Relaxed surfaces of ScZr4Os5 (R-3m)

Miller indices refer to the conventional cell with roughly a = 4.6 Å, c = 28.2 Å. A slab's termination, or an adsorbate's site, needn't be the most stable one. Unless it was free, the lattice is the bulk crystal's, which may come from another functional.

A (11-20) slab (25 Os, 5 Sc and 20 Zr atoms), relaxed in r2SCAN:
50
Lattice="7.9871 0 0 2.6624 9.4072 0 0 0 24.2228" pbc="T T F"
Sc 0 0 7.471
Zr 5.32 1.85 7.524
Zr 2.665 3.752 7.467
Zr 7.985 5.655 7.467
Zr 5.33 7.557 7.524
Os 2.699 0.985 7.655
Os 8.018 2.876 7.66
Os 5.325 4.704 7.667
Os 2.631 6.532 7.66
Os 7.951 8.422 7.655
Sc 3.994 0 9.82
Os 6.646 0.953 9.812
Zr 1.329 1.844 9.794
Os 3.99 2.822 9.815
Zr 6.661 3.762 9.8
Os 1.331 4.704 9.817
Zr 3.988 5.645 9.8
Os 6.659 6.585 9.815
Zr 9.321 7.563 9.794
Os 4.004 8.454 9.812
Sc 0 0 12.111
Os 2.664 0.953 12.111
Zr 5.331 1.839 12.111
Os 7.988 2.833 12.111
Zr 2.659 3.744 12.111
Os 5.325 4.704 12.111
Zr 7.991 5.663 12.111
Os 2.662 6.574 12.111
Zr 5.318 7.568 12.111
Os 7.986 8.454 12.111
Sc 3.994 0 14.403
Os 6.646 0.953 14.411
Zr 1.329 1.844 14.429
Os 3.99 2.822 14.408
Zr 6.661 3.762 14.423
Os 1.331 4.704 14.406
Zr 3.988 5.645 14.423
Os 6.659 6.585 14.408
Zr 9.321 7.563 14.429
Os 4.004 8.454 14.411
Os 2.699 0.985 16.568
Os 8.018 2.876 16.562
Os 5.325 4.704 16.556
Os 2.631 6.532 16.562
Os 7.951 8.422 16.568
Zr 5.32 1.85 16.699
Zr 5.33 7.557 16.699
Sc 0 0 16.752
Zr 2.665 3.752 16.756
Zr 7.985 5.655 16.756

A (1 0 -1 10) slab (25 Os, 5 Sc and 20 Zr atoms), relaxed in r2SCAN:
50
Lattice="4.6114 0 0 0 16.3004 0 0 0 24.2919" pbc="T T F"
Zr 0 3.246 7.521
Zr 0 6.503 7.499
Zr 0 9.769 7.514
Sc 0 13.038 7.486
Zr 0 -0.001 7.602
Os 2.306 1.631 7.695
Os 2.306 4.867 7.698
Os 2.306 8.134 7.704
Os 2.306 11.377 7.698
Os 2.306 14.702 7.689
Os 0 1.632 9.842
Os 0 4.891 9.833
Zr 2.306 6.502 9.843
Os 0 8.137 9.847
Zr 2.306 9.777 9.834
Zr 2.306 13.06 9.787
Zr 2.306 3.233 9.864
Os 0 11.391 9.859
Os 0 14.668 9.866
Sc 2.306 16.298 9.854
Zr 0 0.022 12.114
Sc 0 3.255 12.146
Os 2.306 4.889 12.138
Os 2.306 8.149 12.144
Os 2.306 11.405 12.146
Zr 0 13.041 12.13
Os 2.306 14.661 12.148
Os 2.306 1.62 12.154
Zr 0 6.488 12.177
Zr 0 9.768 12.162
Zr 2.306 0.007 14.448
Zr 2.306 3.276 14.428
Os 0 4.877 14.45
Sc 2.306 6.511 14.438
Os 0 8.142 14.425
Os 0 11.419 14.433
Os 0 14.672 14.445
Os 0 1.618 14.459
Zr 2.306 9.75 14.505
Zr 2.306 13.033 14.458
Os 2.306 1.643 16.593
Os 2.306 4.878 16.597
Os 2.306 8.108 16.603
Os 2.306 11.433 16.594
Os 2.306 14.676 16.588
Zr 0 6.511 16.69
Zr 0 0.007 16.792
Zr 0 3.264 16.77
Sc 0 9.772 16.806
Zr 0 13.041 16.778

A (0001) slab (10 Os, 2 Sc and 8 Zr atoms), relaxed in r2SCAN with the first 10 atoms held:
20
Lattice="4.6114 0 0 -2.3057 3.9936 0 0 0 32.8581" pbc="T T F"
Os 2.306 1.331 12.204
Zr 0 0 13.158
Os 0 2.662 14.071
Zr 2.306 1.331 15.07
Os 0 0 15.951
Sc 0 2.662 16.907
Os 2.306 1.331 17.863
Zr 0 0 18.744
Os 0 2.662 19.743
Zr 2.306 1.331 20.656
Sc 0 0 7.562
Os 0 2.662 8.559
Zr 2.306 1.331 9.304
Os 0 0 10.333
Zr 0 2.662 11.241
Os 0 0 21.632
Zr 0 2.662 22.57
Os 2.306 1.331 23.494
Zr 0 0 24.462
Os 0 2.662 25.089

A (10-17) slab (40 Os, 8 Sc and 32 Zr atoms), relaxed in r2SCAN:
80
Lattice="9.2228 0 0 -2.3057 13.2411 0 0 0 26.349" pbc="T T F"
Sc -0.003 0.02 7.616
Os 2.08 1.668 8.04
Os 7.134 1.67 8.043
Zr -0.003 3.251 8.118
Zr 4.613 3.218 8.222
Os 2.344 4.826 8.526
Os 6.882 4.843 8.523
Zr 4.606 6.43 8.609
Zr 0.006 6.453 8.639
Os 2.304 8.004 9.068
Os 6.919 8.014 9.071
Zr -0.026 9.642 9.145
Zr 4.635 9.635 9.15
Os 6.914 11.272 9.547
Os 2.305 11.154 9.639
Zr 0.055 12.867 9.694
Zr 4.557 12.869 9.696
Os -0.002 1.21 10.117
Os 4.612 1.218 10.08
Sc 2.28 2.814 10.378
Sc 6.942 2.817 10.379
Os 4.613 4.416 10.622
Os -0.001 4.455 10.644
Zr 2.311 6.002 10.931
Zr 6.912 6.006 10.93
Os -0.001 7.637 11.178
Os 4.612 7.632 11.171
Zr 2.304 9.215 11.467
Zr 6.918 9.23 11.463
Os -0.007 10.81 11.75
Os 4.618 10.81 11.756
Zr 2.31 12.428 12.027
Zr 6.913 12.44 12.004
Os 2.31 0.772 12.318
Os 6.913 0.776 12.318
Zr 0 2.428 12.595
Zr 4.612 2.421 12.586
Os 2.308 4.008 12.904
Os 6.915 4 12.913
Sc -0.001 5.623 13.17
Sc 4.612 5.619 13.179
Os 2.303 7.234 13.445
Os 6.919 7.241 13.436
Zr 0 8.821 13.763
Zr 4.611 8.813 13.754
Os 2.302 10.47 14.031
Os 6.921 10.466 14.031
Zr 4.615 12.043 14.345
Zr -0.004 12.055 14.322
Os -0.007 0.432 14.593
Os 4.618 0.432 14.599
Zr 2.307 2.027 14.882
Zr 6.916 2.012 14.886
Os 0 3.61 15.178
Os 4.612 3.605 15.171
Zr 2.301 5.24 15.418
Zr 6.922 5.236 15.419
Os -0.002 6.826 15.727
Os 4.612 6.787 15.705
Sc 2.331 8.427 15.971
Sc 6.892 8.425 15.97
Os 4.613 10.032 16.232
Os 0 10.024 16.269
Os 2.307 0.088 16.71
Zr 2.251 11.616 16.655
Zr 6.972 11.614 16.653
Os 4.614 13.211 16.802
Zr -0.024 1.607 17.199
Zr 4.637 1.599 17.204
Os 2.308 3.237 17.281
Os 6.915 3.228 17.278
Zr 0.006 4.812 17.74
Zr 4.605 4.789 17.71
Os 2.267 6.416 17.823
Os 6.952 6.399 17.826
Zr -0.002 8.024 18.127
Zr 4.615 7.99 18.231
Os 2.531 9.574 18.309
Os 6.7 9.571 18.306
Sc 4.614 11.221 18.733

A (11-23) slab (50 Os, 10 Sc and 40 Zr atoms), relaxed in r2SCAN:
100
Lattice="9.7767 0 0 2.1751 15.8255 0 0 0 26.197" pbc="T T F"
Sc 2.193 15.638 7.639
Zr 2.205 2.372 8.025
Os 1.833 5.02 7.984
Os 2.914 12.921 8.005
Zr 3.219 10.276 8.065
Os 4.842 15.445 8.349
Zr 4.36 4.77 8.375
Os 3.913 7.506 8.432
Zr 5.455 12.677 8.361
Os 4.81 2.067 8.78
Zr 6.543 7.201 8.799
Os 5.888 9.95 8.788
Zr 7.624 15.121 8.774
Os 6.935 4.498 9.2
Os 8.036 12.442 9.2
Zr 7.581 1.695 9.315
Zr 8.718 9.589 9.259
Os 10.27 14.808 9.515
Sc 9.731 4.095 9.639
Os 9.121 6.932 9.577
Sc 10.811 12.015 9.674
Os 0.507 1.295 9.911
Os 1.604 9.261 9.976
Zr 2.087 6.461 10.14
Zr 3.227 14.321 10.229
Os 2.697 3.655 10.436
Os 3.793 11.562 10.452
Zr 3.25 0.885 10.658
Zr 4.336 8.803 10.67
Os 4.87 6.05 10.891
Os 5.98 13.969 10.882
Zr 5.42 3.301 11.101
Zr 6.526 11.209 11.082
Os 5.973 0.523 11.289
Os 7.058 8.445 11.299
Zr 7.644 5.685 11.508
Zr 8.728 13.595 11.522
Os 8.127 2.899 11.733
Os 9.218 10.817 11.73
Sc 8.684 0.149 11.979
Sc 9.766 8.069 11.962
Os 10.319 5.281 12.193
Os 11.399 13.195 12.215
Zr 1.027 2.548 12.395
Zr 2.113 10.455 12.411
Os 2.706 7.676 12.661
Os 3.804 15.605 12.66
Zr 3.223 4.938 12.855
Zr 4.33 12.841 12.885
Os 3.801 2.165 13.099
Os 4.888 10.078 13.099
Zr 5.447 7.314 13.312
Zr 6.554 15.218 13.342
Os 5.972 4.551 13.537
Os 7.07 12.479 13.536
Zr 6.575 1.782 13.802
Zr 7.664 9.701 13.786
Os 8.154 6.961 13.982
Os 9.234 14.874 14.004
Sc 8.695 4.181 14.218
Sc 9.787 12.086 14.235
Os 9.251 1.431 14.464
Os 10.335 9.338 14.467
Zr 1.048 6.561 14.675
Zr 2.133 14.47 14.689
Os 1.629 3.807 14.908
Os 2.719 11.711 14.898
Zr 2.182 1.029 15.096
Zr 3.25 8.946 15.115
Os 3.797 6.187 15.315
Os 4.906 14.106 15.306
Zr 4.352 3.445 15.539
Zr 5.44 11.352 15.527
Os 5.983 8.593 15.746
Os 4.905 0.676 15.761
Zr 6.55 5.834 15.968
Zr 7.689 13.695 16.057
Os 8.173 10.895 16.221
Os 7.095 3.035 16.286
Sc 8.742 8.14 16.523
Sc 7.647 0.235 16.558
Os 10.432 13.223 16.62
Os 9.284 5.347 16.682
Zr 9.797 2.635 16.882
Zr 10.835 10.566 16.938
Os 1.74 7.713 16.997
Os 2.842 15.657 16.997
Os 2.792 2.263 17.417
Zr 2.153 5.034 17.424
Os 3.888 10.206 17.409
Zr 3.234 12.955 17.398
Os 4.934 4.711 17.848
Zr 4.322 7.479 17.836
Os 5.863 12.649 17.765
Zr 5.417 15.385 17.822
Zr 6.558 9.879 18.132
Zr 5.397 1.958 18.172
Os 6.863 7.234 18.192
Os 7.943 15.135 18.213
Sc 7.584 4.518 18.558

A (10-10) slab (40 Os, 8 Sc and 32 Zr atoms), relaxed in r2SCAN:
80
Lattice="4.6114 0 0 0 28.2215 0 0 0 24.3183" pbc="T T F"
Sc 0 28.187 7.543
Zr 0 5.656 7.558
Zr 0 11.173 7.627
Zr 0 16.894 7.586
Zr 0 22.48 7.558
Os 0 2.976 7.753
Os 0 8.429 7.816
Os 0 14.176 7.777
Os 0 19.844 7.775
Os 0 25.345 7.789
Os 2.306 0.858 8.83
Zr 2.306 3.728 8.755
Os 2.306 6.514 8.845
Sc 2.306 9.34 8.827
Os 2.306 12.124 8.847
Zr 2.306 14.996 8.76
Os 2.306 17.755 8.821
Zr 2.306 20.612 8.788
Os 2.306 23.401 8.827
Zr 2.306 26.306 8.786
Zr 0 1.855 10.135
Os 0 4.733 10.166
Zr 0 7.566 10.218
Os 0 10.372 10.186
Zr 0 13.171 10.172
Os 0 16.003 10.167
Sc 0 18.824 10.183
Os 0 21.643 10.177
Zr 0 24.458 10.17
Os 0 27.277 10.155
Os 2.306 2.849 11.45
Sc 2.306 28.214 11.433
Zr 2.306 5.648 11.482
Os 2.306 8.462 11.525
Zr 2.306 11.239 11.495
Os 2.306 14.124 11.474
Zr 2.306 16.964 11.462
Os 2.306 19.773 11.49
Zr 2.306 22.55 11.469
Os 2.306 25.39 11.477
Os 0 0.945 12.793
Zr 0 3.759 12.836
Os 0 12.239 12.841
Zr 0 15.078 12.849
Os 0 17.856 12.828
Os 0 23.505 12.844
Zr 0 26.39 12.823
Os 0 6.558 12.869
Sc 0 9.415 12.885
Zr 0 20.664 12.856
Zr 2.306 1.841 14.101
Zr 2.306 13.171 14.148
Os 2.306 15.985 14.142
Sc 2.306 18.804 14.135
Zr 2.306 24.458 14.147
Os 2.306 27.257 14.132
Os 2.306 4.675 14.152
Zr 2.306 7.552 14.184
Os 2.306 10.352 14.163
Os 2.306 21.625 14.151
Sc 0 0.067 15.492
Os 0 2.893 15.474
Os 0 8.549 15.488
Zr 0 11.322 15.533
Os 0 14.228 15.491
Zr 0 17.016 15.531
Os 0 19.874 15.497
Os 0 25.505 15.471
Zr 0 5.679 15.563
Zr 0 22.633 15.558
Os 2.306 0.978 16.502
Os 2.306 12.283 16.529
Os 2.306 17.785 16.544
Os 2.306 23.453 16.542
Os 2.306 6.431 16.565
Zr 2.306 20.735 16.732
Zr 2.306 26.455 16.691
Zr 2.306 3.751 16.76
Sc 2.306 9.441 16.775
Zr 2.306 15.148 16.761

A (2 1 -3 10) slab (40 Os, 8 Sc and 32 Zr atoms), relaxed in r2SCAN:
80
Lattice="10.8096 0 0 -1.9672 12.0409 0 0 0 24.3592" pbc="T T F"
Zr 3.976 2.376 7.603
Zr 7.871 4.741 7.63
Zr 1.018 7.187 7.588
Sc 4.94 9.599 7.567
Zr 8.837 11.981 7.596
Os 5.346 0.072 7.794
Os 9.332 2.459 7.804
Os 2.434 4.887 7.805
Os 6.433 7.186 7.811
Os -0.572 9.669 7.799
Os 1.524 1.914 8.846
Sc 6.907 1.953 8.811
Zr 0.025 4.368 8.788
Os 9.389 6.734 8.847
Zr 4 6.795 8.797
Zr 7.845 9.174 8.845
Zr 1.007 11.589 8.767
Os 6.46 11.568 8.849
Os 5.44 4.343 8.87
Os 2.479 9.129 8.865
Os 4.411 1.62 10.19
Zr 9.786 1.603 10.21
Zr 2.946 4.028 10.193
Os 8.345 4.018 10.191
Os 1.458 6.44 10.188
Sc 6.879 6.419 10.218
Zr -0.021 8.837 10.193
Os 5.393 8.827 10.201
Zr 3.959 11.246 10.165
Os -1.482 11.257 10.186
Zr 1.96 1.195 11.486
Os 7.351 1.206 11.516
Os 0.494 3.62 11.497
Zr 5.931 3.604 11.48
Os 4.399 6.021 11.512
Zr 9.799 6.003 11.507
Zr 2.96 8.422 11.478
Os 8.36 8.44 11.503
Os 1.469 10.848 11.493
Sc 6.878 10.832 11.488
Os 10.334 0.8 12.844
Os 0.509 8.026 12.848
Zr 4.915 0.811 12.873
Os 3.439 3.199 12.866
Sc 8.839 3.215 12.872
Zr 1.948 5.626 12.881
Os 7.358 5.607 12.856
Zr 5.919 8.044 12.852
Zr -1.023 10.443 12.88
Os 4.414 10.427 12.862
Zr 7.898 0.403 14.149
Sc 8.838 7.628 14.141
Os 2.464 0.387 14.169
Zr 0.949 2.801 14.194
Os 6.39 2.791 14.173
Os -0.485 5.22 14.158
Zr 4.929 5.211 14.166
Os 3.45 7.607 14.171
Zr 1.962 10.019 14.166
Os 7.373 10.03 14.168
Os 5.351 0.092 15.513
Sc 10.778 0.053 15.548
Os 9.258 2.48 15.51
Os 2.429 4.918 15.494
Zr 7.873 4.873 15.514
Os 6.329 7.313 15.512
Os -0.532 9.704 15.489
Zr 3.901 2.459 15.592
Zr 0.908 7.252 15.563
Zr 4.883 9.679 15.571
Os 9.284 6.861 16.548
Os 1.529 1.935 16.565
Os 5.48 4.378 16.56
Os 2.474 9.16 16.554
Os 6.386 11.588 16.555
Zr 7.846 9.307 16.729
Zr 6.881 2.066 16.763
Sc -0.032 4.448 16.792
Zr 3.89 6.86 16.771
Zr 0.932 11.672 16.756

A (0 1 -1 20) slab (40 Os, 8 Sc and 32 Zr atoms), relaxed in r2SCAN:
80
Lattice="4.6114 0 0 0 28.2369 0 0 0 24.3974" pbc="T T F"
Zr 0 3.819 7.577
Zr 0 9.503 7.599
Zr 0 15.149 7.631
Sc 0 26.347 7.593
Zr 0 20.733 7.695
Os 0 0.918 7.82
Os 0 6.499 7.782
Os 0 12.221 7.83
Os 0 23.428 7.831
Os 0 17.823 7.853
Zr 2.306 0.007 8.795
Zr 2.306 5.704 8.762
Os 2.306 8.607 8.849
Zr 2.306 11.381 8.814
Os 2.306 2.925 8.851
Os 2.306 14.24 8.867
Zr 2.306 17.008 8.892
Os 2.306 19.829 8.904
Sc 2.306 22.614 8.856
Os 2.306 25.459 8.906
Zr 0 1.863 10.19
Os 0 4.689 10.179
Zr 0 7.53 10.181
Os 0 10.34 10.18
Zr 0 13.193 10.25
Os 0 15.984 10.23
Zr 0 24.435 10.19
Os 0 27.273 10.219
Sc 0 18.799 10.267
Os 0 21.618 10.25
Os 2.306 0.926 11.506
Zr 2.306 3.777 11.489
Os 2.306 6.577 11.471
Zr 2.306 9.442 11.516
Os 2.306 12.226 11.5
Sc 2.306 15.065 11.525
Zr 2.306 20.685 11.506
Zr 2.306 26.348 11.501
Os 2.306 17.87 11.578
Os 2.306 23.508 11.562
Os 0 2.834 12.836
Os 0 8.473 12.819
Zr 0 5.658 12.891
Sc 0 11.277 12.872
Os 0 14.117 12.897
Zr 0 16.901 12.881
Os 0 19.766 12.926
Zr 0 22.566 12.908
Os 0 25.417 12.891
Zr 0 28.231 12.896
Os 2.306 4.724 14.147
Sc 2.306 7.543 14.131
Zr 2.306 13.15 14.148
Zr 2.306 1.907 14.207
Os 2.306 10.358 14.167
Os 2.306 16.003 14.217
Zr 2.306 18.813 14.216
Os 2.306 21.654 14.218
Zr 2.306 24.48 14.207
Os 2.306 27.307 14.178
Os 0 0.884 15.492
Sc 0 3.729 15.542
Os 0 6.513 15.493
Zr 0 9.335 15.505
Os 0 12.103 15.53
Os 0 17.736 15.548
Os 0 23.418 15.547
Zr 0 14.962 15.584
Zr 0 20.638 15.635
Zr 0 26.336 15.602
Os 2.306 8.52 16.544
Os 2.306 2.915 16.566
Os 2.306 14.121 16.568
Os 2.306 19.844 16.616
Os 2.306 25.425 16.577
Zr 2.306 5.609 16.702
Zr 2.306 11.194 16.767
Zr 2.306 16.839 16.798
Zr 2.306 22.524 16.821
Sc 2.306 28.232 16.804
